Relaxed point defects in Ba2In2Se5 (Pbca)

Each is one defect in a periodic cell, named by the atoms that it adds and removes. Nearby atoms may have rearranged, and its site needn't be the most stable one. Unless it was free, the lattice is the bulk crystal's, which may come from another functional.

One interstitial In atom (Ba16In17Se40, charge +3), relaxed in r2SCAN+rVV10:
73
Lattice="-12.2637 0 0 0 0 -13.1902 0 -13.683 0" pbc="T T T"
Se -2.985 -3.965 -13.064
Se -3.078 -10.786 -12.989
In -2.652 -6.446 -12.906
Ba -6.201 -4.097 -12.859
In -3.254 -13.315 -12.715
Ba -12.13 -11.036 -12.702
Se -9.053 -9.321 -12.681
Se -0.862 -7.895 -11.795
Se -5.25 -1.005 -11.783
Se -5.083 -7.071 -11.502
Se -1.044 -0.353 -11.506
Se -9.434 -13.138 -11.395
Se -8.992 -5.782 -11.358
In -7.501 -7.913 -10.893
In -6.887 -12.988 -10.79
In -11.595 -6.198 -10.576
Se -6.194 -10.533 -10.406
Se -12.24 -3.786 -10.353
Ba -9.238 -2.549 -9.978
Ba -3.128 -9.427 -9.803
Ba -3.044 -2.594 -9.827
Ba -9.409 -10.458 -9.484
Se -6.102 -3.638 -9.444
Se -0.223 -10.615 -9.346
In -0.883 -13.031 -9.074
In -5.241 -5.93 -8.962
Se -3.414 -13.132 -8.492
Se -2.741 -6.263 -8.503
Se -11.008 -7.481 -8.409
Se -7.015 -7.811 -8.263
Se -7.302 -0.221 -8.297
Se -11.485 -1.043 -8.004
In -9.002 -6.445 -7.127
Ba -6.021 -11.086 -6.953
Ba -0.095 -4.205 -7.01
In -9.512 -13.456 -6.917
Se -9.119 -3.936 -6.845
Se -9.316 -10.931 -6.422
Se -3.14 -9.766 -6.418
Se -3.004 -2.906 -6.446
Ba -6.234 -2.513 -6.228
Ba -12.187 -9.473 -6.103
In -3.281 -7.254 -6.107
In -2.844 -0.384 -6.099
Se -5.383 -5.877 -5.436
Se -0.826 -12.675 -5.249
Se -1.052 -6.498 -4.971
Se -5.047 -13.296 -4.891
Se -9.398 -7.438 -4.754
Se -9.002 -0.732 -4.565
In -6.881 -7.542 -4.101
In -11.595 -0.712 -4.021
Se -6.112 -9.932 -3.791
Se -0.034 -3.112 -3.758
Ba -9.229 -4.179 -3.447
Ba -9.093 -11.177 -3.27
Ba -3.118 -4.232 -3.322
Ba -2.953 -11.125 -3.22
Se -6.125 -3.097 -2.893
Se -12.12 -9.936 -2.708
In -0.705 -7.575 -2.605
In -5.372 -0.715 -2.523
Se -3.279 -7.48 -2.004
Se -2.832 -0.621 -1.908
Se -11.216 -13.279 -1.655
Se -7.188 -6.472 -1.691
Se -11.504 -5.776 -1.44
Se -6.914 -12.669 -1.302
Ba -5.854 -9.447 -0.593
In -8.961 -0.418 -0.623
In -9.46 -6.968 -0.522
Ba -0.105 -2.589 -0.426
Se -9.14 -2.905 -0.235

One interstitial In atom (Ba16In17Se40, charge +1), relaxed in r2SCAN+rVV10:
73
Lattice="-12.2637 0 0 0 0 -13.1902 0 -13.683 0" pbc="T T T"
Se -2.924 -3.89 -13.073
Se -3.181 -10.78 -13.009
Ba -12.246 -11.053 -12.783
In -2.627 -6.391 -12.82
Ba -6.158 -4.149 -12.848
In -3.295 -13.308 -12.722
Se -0.801 -7.871 -11.776
Se -5.271 -1.05 -11.841
Se -9.198 -5.654 -11.576
Se -4.874 -7.075 -11.513
Se -1.076 -0.355 -11.523
Se -9.391 -13.142 -11.301
In -7.508 -7.769 -10.925
In -6.835 -13.081 -10.642
In -11.58 -6.147 -10.56
Se -6.12 -10.684 -10.301
Se -0.035 -3.746 -10.283
Ba -9.238 -2.595 -9.973
Ba -9.339 -10.166 -9.771
Ba -3.109 -9.445 -9.815
Ba -3.067 -2.582 -9.827
Se -0.169 -10.626 -9.395
Se -6.096 -3.698 -9.442
In -0.826 -13.038 -9.093
In -5.187 -5.996 -9.039
Se -3.359 -13.134 -8.491
Se -10.964 -7.379 -8.356
Se -2.706 -6.267 -8.446
Se -7.26 -0.367 -8.22
Se -6.841 -7.803 -8.057
Se -11.461 -1.049 -7.982
In -8.866 -6.468 -7.08
In -9.485 -13.407 -6.969
Ba -6.067 -11.092 -6.952
Ba -0.048 -4.242 -6.988
Se -9.082 -3.953 -6.787
Se -9.327 -10.875 -6.609
Se -3.179 -9.765 -6.419
Se -2.958 -2.923 -6.437
Ba -12.215 -9.465 -6.179
Ba -6.189 -2.611 -6.18
In -3.334 -7.251 -6.081
In -2.827 -0.401 -6.102
Se -0.844 -12.673 -5.22
Se -5.312 -5.827 -5.214
Se -1.081 -6.508 -4.979
Se -5.056 -13.343 -4.923
Se -9.378 -7.434 -4.708
Se -8.984 -0.656 -4.592
In -6.86 -7.527 -3.999
In -11.553 -0.688 -4.028
Se -6.146 -9.93 -3.734
Se -12.247 -3.093 -3.745
Ba -9.206 -4.201 -3.38
Ba -9.187 -11.061 -3.301
Ba -3.05 -4.223 -3.263
Ba -3.068 -11.105 -3.225
Se -6.088 -3.111 -2.858
Se -0.036 -9.963 -2.843
In -0.791 -7.579 -2.61
In -5.378 -0.709 -2.523
Se -3.316 -7.429 -1.924
Se -2.833 -0.59 -1.919
Se -11.208 -13.277 -1.65
Se -7.268 -6.5 -1.601
Se -11.533 -5.808 -1.493
Se -6.909 -12.617 -1.391
In -8.927 -0.309 -0.566
In -9.591 -7.192 -0.55
Ba -6.057 -9.469 -0.41
Ba -0.02 -2.593 -0.403
Se -9.051 -2.802 -0.227
Se -9.366 -9.688 -0.101

One interstitial In atom (Ba16In17Se40, charge +2, atomic moments summing to 0.6 μB), loosely relaxed in r2SCAN+rVV10:
73
Lattice="-12.2637 0 0 0 0 -13.1902 0 -13.683 0" pbc="T T T"
Se -9.244 -9.563 -13.084
Se -2.959 -3.928 -13.064
Se -3.129 -10.784 -13.002
In -2.685 -6.424 -12.854
Ba -6.185 -4.124 -12.852
In -3.272 -13.312 -12.715
Ba -12.185 -11.052 -12.745
Se -0.854 -7.884 -11.8
Se -5.261 -1.028 -11.813
Se -4.992 -7.085 -11.496
Se -9.094 -5.759 -11.496
Se -1.058 -0.36 -11.51
Se -9.409 -13.137 -11.327
In -7.516 -7.841 -10.884
In -6.855 -13.034 -10.697
In -11.603 -6.181 -10.587
Se -6.16 -10.605 -10.356
Se -12.258 -3.768 -10.329
Ba -9.235 -2.571 -9.968
Ba -3.117 -9.449 -9.807
Ba -3.053 -2.589 -9.828
Ba -9.383 -10.269 -9.633
Se -0.195 -10.622 -9.365
Se -6.1 -3.664 -9.445
In -0.844 -13.038 -9.08
In -5.208 -5.955 -8.999
Se -3.38 -13.131 -8.493
Se -2.717 -6.265 -8.485
Se -11 -7.41 -8.38
Se -7.263 -0.302 -8.249
Se -6.918 -7.791 -8.139
Se -11.465 -1.046 -7.982
In -8.936 -6.448 -7.1
Ba -0.071 -4.224 -7.002
In -9.484 -13.424 -6.943
Ba -6.041 -11.088 -6.949
Se -9.102 -3.936 -6.809
Se -9.315 -10.896 -6.515
Se -3.157 -9.759 -6.42
Se -2.976 -2.912 -6.444
Ba -6.204 -2.567 -6.195
Ba -12.199 -9.464 -6.134
In -3.298 -7.245 -6.099
In -2.831 -0.39 -6.101
Se -5.337 -5.845 -5.321
Se -0.83 -12.67 -5.234
Se -1.065 -6.497 -4.97
Se -5.046 -13.323 -4.904
Se -9.383 -7.432 -4.728
Se -8.983 -0.679 -4.574
In -6.859 -7.53 -4.051
In -11.563 -0.695 -4.028
Se -6.125 -9.933 -3.767
Se -0.007 -3.095 -3.756
Ba -9.218 -4.185 -3.407
Ba -9.143 -11.092 -3.255
Ba -3.08 -4.222 -3.293
Ba -3.009 -11.119 -3.225
Se -6.105 -3.106 -2.869
Se -12.225 -9.948 -2.776
In -0.766 -7.575 -2.597
In -5.37 -0.715 -2.519
Se -3.317 -7.448 -1.968
Se -2.826 -0.608 -1.911
Se -7.223 -6.484 -1.651
Se -11.205 -13.281 -1.649
Se -11.52 -5.79 -1.472
Se -6.911 -12.65 -1.347
In -9.534 -7.126 -0.589
In -8.942 -0.362 -0.572
Ba -5.958 -9.47 -0.511
Ba -0.065 -2.588 -0.421
Se -9.1 -2.859 -0.216

Se in place of one Ba atom (Ba15In16Se41, charge +2), loosely relaxed in r2SCAN+rVV10:
72
Lattice="-12.2637 0 0 0 0 -13.1902 0 -13.683 0" pbc="T T T"
Se -3.174 -10.754 -13.004
Se -3.012 -3.946 -13.022
Ba -12.224 -10.991 -12.77
Ba -6.242 -4.324 -12.833
In -3.251 -13.264 -12.739
In -2.831 -6.483 -12.734
Se -5.68 -0.663 -12.327
Se -0.861 -7.856 -11.785
Se -1.086 -0.383 -11.554
Se -5.044 -7.18 -11.512
Se -9.027 -6.525 -11.503
Se -9.523 -13.028 -11.187
In -11.488 -6.178 -10.67
In -6.996 -12.865 -10.522
Se -6.172 -10.509 -10.355
Se -12.162 -3.758 -10.343
Ba -9.244 -9.459 -9.955
Ba -9.204 -2.537 -9.863
Ba -3.054 -9.401 -9.759
Ba -2.955 -2.73 -9.796
Se -6.076 -3.617 -9.564
Se -0.059 -10.57 -9.425
In -5.401 -6.048 -9.162
In -0.737 -12.974 -9.12
Se -3.29 -13.172 -8.553
Se -2.881 -6.19 -8.49
Se -11.173 -7.167 -8.254
Se -7.191 -0.338 -8.207
Se -6.984 -7.772 -8.071
Se -11.386 -0.936 -7.882
In -9.43 -13.098 -7.085
In -8.938 -6.398 -7.093
Ba -6.065 -11.04 -7.006
Ba -0.003 -4.227 -6.958
Se -9.21 -10.604 -6.93
Se -9.057 -3.852 -6.737
Se -2.903 -2.926 -6.405
Se -3.183 -9.737 -6.344
Ba -6.112 -2.691 -6.228
Ba -12.078 -9.473 -6.054
In -3.355 -7.206 -6.118
In -2.76 -0.393 -6.138
Se -0.865 -12.611 -5.173
Se -5.4 -5.992 -5.1
Se -5.032 -13.351 -4.977
Se -1.127 -6.473 -4.941
Se -9.539 -7.363 -4.747
Se -8.846 -0.167 -4.583
In -7.081 -7.733 -4.083
In -11.421 -0.541 -4.095
Se -12.139 -2.933 -3.722
Se -6.53 -10.252 -3.631
Ba -9.216 -4.276 -3.365
Ba -3.076 -11.064 -3.21
Ba -3.044 -4.284 -3.247
Se -6.105 -3.155 -2.862
Se -8.723 -11.514 -2.757
Se -0.07 -9.977 -2.778
In -5.271 -0.803 -2.666
In -0.876 -7.625 -2.576
Se -3.41 -7.433 -1.924
Se -2.787 -0.595 -1.912
Se -10.872 -12.998 -1.76
Se -7.274 -6.564 -1.733
Se -11.531 -5.882 -1.48
Se -6.828 -12.906 -1.04
In -9.553 -7.362 -0.737
Se -9.202 -9.969 -0.568
Ba -6.021 -9.385 -0.364
Ba -0.113 -2.715 -0.396
In -9.085 -0.47 -0.297
Se -9.158 -2.969 -0.074

Se in place of one Ba atom (Ba15In16Se41, charge +4), loosely relaxed in r2SCAN+rVV10:
72
Lattice="-12.2637 0 0 0 0 -13.1902 0 -13.683 0" pbc="T T T"
Se -3.219 -10.761 -13.022
Se -2.993 -3.913 -12.952
Ba -6.22 -4.32 -12.879
Ba -0.007 -10.979 -12.803
In -3.239 -13.271 -12.742
In -2.833 -6.454 -12.747
Se -5.683 -0.627 -12.256
Se -0.876 -7.834 -11.785
Se -1.071 -0.357 -11.553
Se -5.068 -7.182 -11.508
Se -8.963 -6.496 -11.447
Se -9.536 -13.009 -11.192
In -11.461 -6.147 -10.725
In -7.028 -12.778 -10.493
Se -6.24 -10.392 -10.281
Se -12.126 -3.742 -10.32
Ba -9.385 -9.555 -10.123
Ba -9.184 -2.52 -9.877
Ba -3.069 -9.432 -9.788
Ba -2.88 -2.643 -9.788
Se -6.01 -3.522 -9.589
Se -0.106 -10.567 -9.425
In -5.176 -5.88 -9.287
In -0.758 -12.968 -9.109
Se -3.312 -13.175 -8.538
Se -2.748 -6.181 -8.477
Se -11.147 -7.215 -8.317
Se -7.229 -0.308 -8.208
Se -11.373 -0.904 -7.878
Se -6.613 -7.432 -7.569
In -9.457 -13.001 -7.122
In -9.075 -6.346 -7.078
Ba -6.039 -11.109 -6.991
Se -9.165 -10.506 -7.029
Ba -12.256 -4.184 -6.957
Se -9.027 -3.827 -6.725
Se -3.163 -9.782 -6.377
Se -2.901 -2.947 -6.371
Ba -6.09 -2.616 -6.272
Ba -12.067 -9.52 -6.061
In -3.196 -7.275 -6.147
In -2.757 -0.408 -6.131
Se -5.761 -6.438 -5.551
Se -0.879 -12.612 -5.168
Se -5.024 -13.376 -4.948
Se -1.136 -6.416 -4.891
Se -9.72 -7.343 -4.764
Se -8.857 -0.07 -4.586
In -11.44 -0.528 -4.094
In -7.414 -8.015 -3.948
Se -6.59 -10.405 -3.655
Se -12.069 -2.934 -3.717
Ba -9.186 -4.281 -3.336
Ba -3.096 -11.079 -3.208
Ba -2.856 -4.122 -3.163
Se -6.022 -3.295 -2.968
Se -8.806 -11.668 -2.826
Se -0.111 -9.962 -2.788
In -5.261 -0.9 -2.679
In -0.9 -7.615 -2.514
Se -3.46 -7.343 -1.959
Se -2.787 -0.639 -1.903
Se -7.263 -6.616 -1.777
Se -10.906 -13.03 -1.747
Se -11.504 -5.885 -1.452
Se -6.774 -13.019 -1.003
In -9.546 -7.385 -0.665
Se -9.248 -9.968 -0.524
Ba -6.069 -9.435 -0.363
Ba -0.058 -2.711 -0.346
In -9.089 -0.473 -0.291
Se -9.116 -2.974 -0.077

Se in place of one Ba atom (Ba15In16Se41, charge -2), loosely relaxed in r2SCAN+rVV10:
72
Lattice="-12.2637 0 0 0 0 -13.1902 0 -13.683 0" pbc="T T T"
Se -3.145 -10.765 -13.09
Se -3.051 -3.874 -13.055
Ba -6.253 -4.2 -12.796
In -3.175 -13.256 -12.728
In -2.86 -6.398 -12.685
Se -11.203 -10.299 -12.191
Se -0.876 -7.842 -11.957
Se -5.199 -1.038 -11.864
Se -5.153 -7.176 -11.588
Se -1.099 -0.481 -11.472
Se -9.018 -6.313 -11.295
Se -9.28 -13.181 -11.182
In -11.582 -6.22 -10.7
In -6.764 -13.089 -10.631
Se -12.246 -3.795 -10.366
Se -6.113 -10.649 -10.332
Ba -3.013 -9.479 -9.987
Ba -9.23 -2.62 -9.978
Ba -9.224 -9.632 -9.924
Ba -3.077 -2.649 -9.838
Se -6.144 -3.75 -9.44
Se -0.085 -10.59 -9.343
In -0.768 -12.986 -9.183
In -5.428 -6.166 -9.186
Se -2.877 -6.243 -8.579
Se -3.315 -13.139 -8.486
Se -11.185 -7.204 -8.266
Se -7.206 -0.394 -8.183
Se -6.959 -7.878 -7.992
Se -11.461 -1.048 -8.016
In -8.946 -6.486 -7.099
In -9.482 -13.396 -7.032
Ba -6.053 -11.099 -7.014
Ba -0.069 -4.227 -7.02
Se -9.097 -3.956 -6.781
Se -9.312 -10.862 -6.735
Se -3.201 -9.712 -6.482
Se -2.971 -2.918 -6.415
Ba -12.235 -9.448 -6.225
In -3.333 -7.189 -6.171
Ba -6.188 -2.629 -6.167
In -2.795 -0.385 -6.099
Se -0.805 -12.691 -5.197
Se -5.319 -5.817 -5.21
Se -1.129 -6.452 -4.959
Se -5.029 -13.33 -4.911
Se -9.413 -7.431 -4.707
Se -9.015 -0.663 -4.633
In -6.879 -7.561 -4.076
In -11.547 -0.657 -3.852
Se -6.18 -9.965 -3.756
Se -0.002 -3.083 -3.757
Ba -9.248 -11.146 -3.427
Ba -9.218 -4.203 -3.395
Ba -2.989 -11.066 -3.195
Ba -3.081 -4.253 -3.223
Se -0.01 -9.911 -3.001
Se -6.114 -3.096 -2.843
In -0.773 -7.579 -2.53
In -5.388 -0.693 -2.494
Se -3.315 -7.404 -1.93
Se -2.835 -0.604 -1.941
Se -7.216 -6.493 -1.677
Se -11.305 -13.184 -1.532
Se -11.455 -5.778 -1.49
Se -7.019 -12.679 -1.402
In -9.489 -7.141 -0.521
Se -9.356 -9.715 -0.441
Ba -6.059 -9.531 -0.396
Ba -0.11 -2.601 -0.417
In -9.068 -0.3 -0.445
Se -9.143 -2.864 -0.214

Se in place of one Ba atom (Ba15In16Se41, charge -4), loosely relaxed in r2SCAN+rVV10:
72
Lattice="-12.2637 0 0 0 0 -13.1902 0 -13.683 0" pbc="T T T"
Se -3.192 -10.779 -13.053
Se -2.991 -3.899 -12.94
Ba -12.211 -11.04 -12.79
Ba -6.232 -4.231 -12.788
In -3.373 -13.306 -12.691
In -2.859 -6.431 -12.693
Se -0.845 -7.781 -11.788
Se -5.368 -0.978 -11.742
Se -5.087 -7.221 -11.563
Se -1.152 -0.366 -11.468
Se -9.054 -6.11 -11.298
Se -9.384 -12.99 -11.219
In -6.884 -12.944 -10.454
In -11.565 -6.083 -10.536
Se -6.084 -10.555 -10.412
Ba -9.17 -9.318 -10.18
Se -12.24 -3.662 -10.231
Ba -9.193 -2.448 -9.893
Ba -3.037 -9.424 -9.815
Ba -3.103 -2.549 -9.787
Se -0.051 -10.565 -9.489
Se -6.113 -3.704 -9.475
In -5.389 -6.105 -9.163
In -0.715 -12.968 -9.057
Se -3.301 -13.066 -8.513
Se -2.847 -6.189 -8.546
Se -11.286 -7.217 -8.21
Se -6.924 -7.862 -8.087
Se -7.233 -0.331 -8.097
Se -11.311 -0.864 -7.861
Se -9.038 -10.624 -7.463
In -8.963 -6.551 -7.165
Ba -6.009 -11.024 -6.962
Ba -0.004 -4.057 -6.873
Se -9.056 -4.038 -6.903
In -9.391 -13.084 -6.595
Se -2.999 -9.708 -6.474
Se -2.999 -2.902 -6.451
Ba -6.226 -2.693 -6.16
In -3.243 -7.201 -6.143
In -2.929 -0.358 -6.081
Ba -11.819 -9.714 -6.01
Se -0.97 -12.756 -5.157
Se -5.258 -5.85 -5.196
Se -5.175 -13.382 -4.92
Se -1.051 -6.434 -4.93
Se -9.39 -7.368 -4.735
Se -8.783 -1.32 -4.699
Se -10.021 -11.815 -4.387
In -6.887 -7.59 -4.074
In -11.217 -0.42 -3.889
Se -6.057 -9.929 -3.798
Se -12.218 -2.875 -3.697
Ba -9.224 -4.22 -3.387
Ba -3.05 -11.127 -3.272
Ba -2.982 -4.141 -3.242
Se -6.038 -3.206 -2.777
Se -0.108 -9.894 -2.717
In -0.866 -7.539 -2.524
In -5.519 -0.734 -2.509
Se -3.398 -7.278 -1.9
Se -2.952 -0.62 -1.878
Se -7.27 -6.502 -1.655
Se -7.072 -12.632 -1.543
Se -11.494 -5.793 -1.441
Se -11.38 -13.516 -1.339
Ba -6.157 -9.53 -0.53
In -9.53 -7.185 -0.487
In -8.982 -0.254 -0.446
Ba -0.038 -2.697 -0.316
Se -9.364 -9.684 -0.201
Se -9.054 -2.812 -0.091

Se in place of one Ba atom (Ba15In16Se41, charge +1, atomic moments summing to 0.6 μB), loosely relaxed in r2SCAN+rVV10:
72
Lattice="-12.2637 0 0 0 0 -13.1902 0 -13.683 0" pbc="T T T"
Se -3.009 -3.941 -13.051
Se -3.194 -10.74 -13.014
Ba -12.188 -11.029 -12.771
Ba -6.242 -4.262 -12.794
In -3.313 -13.255 -12.73
In -2.84 -6.471 -12.726
Se -5.504 -0.861 -12.142
Se -0.866 -7.842 -11.78
Se -1.112 -0.34 -11.558
Se -5.059 -7.189 -11.515
Se -9.447 -13.068 -11.282
Se -9.039 -6.159 -11.249
In -6.917 -12.954 -10.616
In -11.581 -6.119 -10.607
Se -6.16 -10.566 -10.353
Se -0.045 -3.712 -10.342
Ba -9.25 -2.634 -9.986
Ba -9.212 -9.392 -9.899
Ba -3.113 -2.581 -9.88
Ba -3.044 -9.427 -9.768
Se -6.126 -3.704 -9.481
Se -0.02 -10.566 -9.386
In -0.741 -12.963 -9.145
In -5.409 -6.11 -9.138
Se -3.293 -13.098 -8.547
Se -2.89 -6.237 -8.463
Se -7.227 -0.402 -8.283
Se -11.227 -7.192 -8.22
Se -6.966 -7.828 -7.974
Se -11.421 -0.993 -8
In -9.453 -13.242 -7.112
Ba -6.047 -11.131 -7.105
In -8.965 -6.425 -7.106
Ba -0.094 -4.222 -6.997
Se -9.118 -3.893 -6.785
Se -9.207 -10.767 -6.732
Se -2.977 -2.904 -6.444
Se -3.203 -9.763 -6.302
Ba -6.188 -2.676 -6.215
In -2.772 -0.383 -6.155
In -3.338 -7.23 -6.086
Ba -12.085 -9.509 -6.037
Se -0.81 -12.663 -5.235
Se -5.378 -5.954 -5.092
Se -5.015 -13.326 -4.971
Se -1.119 -6.478 -4.914
Se -8.932 -0.725 -4.768
Se -9.543 -7.391 -4.743
In -11.477 -0.644 -4.053
In -7.108 -7.577 -4.024
Se -6.252 -10.103 -3.776
Se -12.25 -3.032 -3.763
Ba -9.264 -4.248 -3.383
Se -8.08 -11.54 -3.205
Ba -2.923 -11.099 -3.169
Ba -3.067 -4.29 -3.231
Se -12.218 -9.919 -2.754
Se -6.115 -3.132 -2.849
In -5.231 -0.797 -2.663
In -0.823 -7.589 -2.52
Se -3.386 -7.457 -1.916
Se -2.76 -0.581 -1.917
Se -11.006 -13.1 -1.796
Se -7.321 -6.531 -1.641
Se -6.899 -12.675 -1.428
Se -11.517 -5.809 -1.41
In -9.58 -7.212 -0.42
Ba -0.107 -2.592 -0.446
In -9.048 -0.385 -0.447
Ba -6.121 -9.404 -0.336
Se -9.128 -2.893 -0.203
Se -9.313 -9.697 -0.007

Se in place of one Ba atom (Ba15In16Se41, charge +5, atomic moments summing to 0.6 μB), loosely relaxed in r2SCAN+rVV10:
72
Lattice="-12.2637 0 0 0 0 -13.1902 0 -13.683 0" pbc="T T T"
Se -3.215 -10.75 -13.022
Ba -6.214 -4.315 -12.873
Se -2.98 -3.929 -12.947
Ba -0.013 -11.024 -12.767
In -3.244 -13.263 -12.746
In -2.84 -6.469 -12.738
Se -5.683 -0.625 -12.252
Se -0.832 -7.842 -11.818
Se -5.067 -7.196 -11.503
Se -8.965 -6.464 -11.456
Se -1.084 -0.356 -11.541
Se -9.535 -12.991 -11.196
In -11.459 -6.129 -10.719
In -7.026 -12.777 -10.488
Se -6.233 -10.391 -10.289
Se -12.134 -3.731 -10.322
Ba -9.354 -9.527 -10.157
Ba -9.182 -2.525 -9.873
Ba -3.077 -9.422 -9.781
Ba -2.885 -2.636 -9.774
Se -6.008 -3.519 -9.587
Se -0.081 -10.542 -9.409
In -5.173 -5.876 -9.287
In -0.775 -12.947 -9.115
Se -3.314 -13.15 -8.511
Se -2.745 -6.185 -8.47
Se -11.123 -7.214 -8.325
Se -7.23 -0.308 -8.204
Se -11.397 -0.885 -7.878
Se -6.616 -7.43 -7.57
In -9.46 -13.005 -7.139
Se -9.195 -10.505 -7.067
In -9.066 -6.327 -7.07
Ba -6.043 -11.104 -7
Ba -12.26 -4.193 -6.962
Se -9.035 -3.809 -6.716
Se -3.156 -9.795 -6.36
Se -2.885 -2.931 -6.357
Ba -6.081 -2.623 -6.273
Ba -12.074 -9.49 -6.082
In -3.211 -7.285 -6.144
In -2.753 -0.395 -6.111
Se -5.769 -6.443 -5.548
Se -0.847 -12.592 -5.163
Se -5.02 -13.364 -4.942
Se -1.139 -6.432 -4.891
Se -9.734 -7.339 -4.761
Se -8.853 -0.067 -4.596
In -11.435 -0.542 -4.08
In -7.428 -8.019 -3.951
Se -6.61 -10.416 -3.675
Se -12.071 -2.949 -3.725
Ba -9.174 -4.274 -3.334
Ba -3.12 -11.091 -3.195
Ba -2.863 -4.133 -3.157
Se -6.019 -3.299 -2.967
Se -8.795 -11.707 -2.86
Se -0.054 -9.982 -2.775
In -5.251 -0.909 -2.68
In -0.907 -7.63 -2.525
Se -3.453 -7.385 -1.946
Se -2.777 -0.645 -1.9
Se -7.253 -6.619 -1.781
Se -10.903 -13.043 -1.741
Se -11.529 -5.903 -1.442
Se -6.765 -13.035 -1.001
In -9.53 -7.362 -0.666
Se -9.328 -9.955 -0.583
Ba -6.095 -9.453 -0.365
Ba -0.066 -2.691 -0.351
In -9.08 -0.483 -0.282
Se -9.125 -2.983 -0.075

Se in place of one Ba atom (Ba15In16Se41, charge -1, atomic moments summing to 0.6 μB), loosely relaxed in r2SCAN+rVV10:
72
Lattice="-12.2637 0 0 0 0 -13.1902 0 -13.683 0" pbc="T T T"
Se -3.148 -10.759 -13.065
Se -3.001 -3.96 -13.047
In -2.849 -6.489 -12.771
Ba -6.235 -4.206 -12.796
In -3.218 -13.255 -12.719
Se -11.327 -10.168 -12.127
Se -0.841 -7.855 -11.833
Se -5.253 -1.016 -11.85
Se -5.089 -7.217 -11.587
Se -1.123 -0.487 -11.496
Se -8.977 -6.328 -11.282
Se -9.369 -13.053 -11.23
In -6.83 -13.038 -10.658
In -11.521 -6.181 -10.647
Se -12.237 -3.777 -10.374
Se -6.141 -10.618 -10.33
Ba -9.231 -2.573 -9.982
Ba -9.178 -9.539 -9.852
Ba -3.034 -9.526 -9.935
Ba -3.094 -2.643 -9.839
Se -6.151 -3.761 -9.454
Se -0.045 -10.622 -9.388
In -0.776 -13.019 -9.205
In -5.399 -6.162 -9.194
Se -2.861 -6.254 -8.574
Se -3.314 -13.111 -8.498
Se -11.154 -7.197 -8.241
Se -7.225 -0.386 -8.23
Se -6.928 -7.865 -7.97
Se -11.462 -1.038 -8.012
In -8.911 -6.46 -7.077
In -9.48 -13.379 -7.045
Ba -6.047 -11.107 -7
Ba -0.063 -4.208 -7.024
Se -9.096 -3.936 -6.779
Se -9.307 -10.846 -6.746
Se -3.192 -9.725 -6.47
Se -2.974 -2.911 -6.434
Ba -12.234 -9.455 -6.225
In -3.344 -7.201 -6.172
Ba -6.192 -2.619 -6.177
In -2.802 -0.381 -6.111
Se -0.81 -12.695 -5.202
Se -5.312 -5.821 -5.194
Se -1.121 -6.448 -4.989
Se -5.036 -13.34 -4.914
Se -9.403 -7.43 -4.7
Se -9.01 -0.661 -4.653
In -6.871 -7.576 -4.073
In -11.542 -0.669 -3.885
Se -12.257 -3.095 -3.759
Se -6.175 -9.978 -3.746
Ba -9.242 -11.17 -3.452
Ba -9.216 -4.216 -3.388
Ba -2.984 -11.091 -3.178
Ba -3.077 -4.242 -3.241
Se -12.26 -9.926 -3.006
Se -6.121 -3.112 -2.843
In -0.737 -7.577 -2.61
In -5.402 -0.707 -2.5
Se -3.284 -7.454 -1.973
Se -2.858 -0.627 -1.92
Se -7.214 -6.527 -1.656
Se -11.313 -13.197 -1.556
Se -11.466 -5.805 -1.454
Se -7.029 -12.683 -1.408
In -9.476 -7.131 -0.502
In -9.081 -0.299 -0.464
Se -9.445 -9.727 -0.437
Ba -6.077 -9.56 -0.388
Ba -0.1 -2.603 -0.431
Se -9.132 -2.854 -0.18

Se in place of one Ba atom (Ba15In16Se41, charge -3, atomic moments summing to 0.6 μB), relaxed in r2SCAN+rVV10:
72
Lattice="-12.2637 0 0 0 0 -13.1902 0 -13.683 0" pbc="T T T"
Se -3.219 -10.778 -13.016
Se -2.997 -3.9 -12.96
Ba -6.234 -4.248 -12.81
In -3.345 -13.309 -12.709
Ba -12.228 -11.032 -12.744
In -2.859 -6.432 -12.697
Se -0.861 -7.799 -11.786
Se -5.323 -1.019 -11.788
Se -5.084 -7.243 -11.565
Se -1.13 -0.366 -11.481
Se -9.034 -6.143 -11.268
Se -9.385 -13.024 -11.215
In -6.857 -12.964 -10.589
In -11.551 -6.122 -10.555
Se -6.109 -10.569 -10.363
Se -12.254 -3.713 -10.271
Ba -9.171 -9.411 -10.034
Ba -9.201 -2.54 -9.979
Ba -3.041 -9.434 -9.794
Ba -3.096 -2.574 -9.804
Se -6.116 -3.762 -9.48
Se -0.037 -10.561 -9.433
In -5.402 -6.161 -9.177
In -0.724 -12.96 -9.079
Se -3.289 -13.079 -8.511
Se -2.871 -6.213 -8.531
Se -7.106 -0.436 -8.251
Se -11.24 -7.239 -8.205
Se -6.948 -7.879 -8.016
Se -11.381 -0.974 -7.947
Se -9.143 -10.88 -7.205
In -8.955 -6.484 -7.142
Ba -5.991 -11.073 -6.951
In -9.304 -13.395 -6.924
Ba -0.022 -4.122 -6.905
Se -9.067 -3.963 -6.893
Se -2.973 -2.905 -6.457
Se -3.032 -9.714 -6.438
Ba -6.194 -2.707 -6.172
In -3.284 -7.206 -6.123
In -2.858 -0.373 -6.091
Ba -11.885 -9.628 -5.936
Se -0.928 -12.674 -5.21
Se -5.275 -5.847 -5.16
Se -5.108 -13.402 -4.932
Se -1.073 -6.442 -4.918
Se -8.743 -1.027 -4.75
Se -9.416 -7.323 -4.734
Se -10.033 -11.464 -4.096
In -6.912 -7.599 -4.063
In -11.196 -0.229 -3.946
Se -6.111 -9.949 -3.797
Se -12.171 -2.756 -3.77
Ba -9.246 -4.144 -3.414
Ba -3.091 -11.109 -3.253
Ba -2.968 -4.115 -3.244
Se -6.062 -3.165 -2.814
Se -0.169 -9.881 -2.643
In -0.882 -7.5 -2.499
In -5.469 -0.72 -2.499
Se -3.422 -7.271 -1.906
Se -2.902 -0.617 -1.898
Se -7.314 -6.486 -1.667
Se -7.019 -12.638 -1.488
Se -11.368 -13.471 -1.369
Se -11.487 -5.772 -1.44
Ba -6.184 -9.514 -0.519
In -9.544 -7.191 -0.46
In -8.983 -0.244 -0.472
Ba -0.058 -2.67 -0.37
Se -9.064 -2.809 -0.157
Se -9.377 -9.678 -0.075
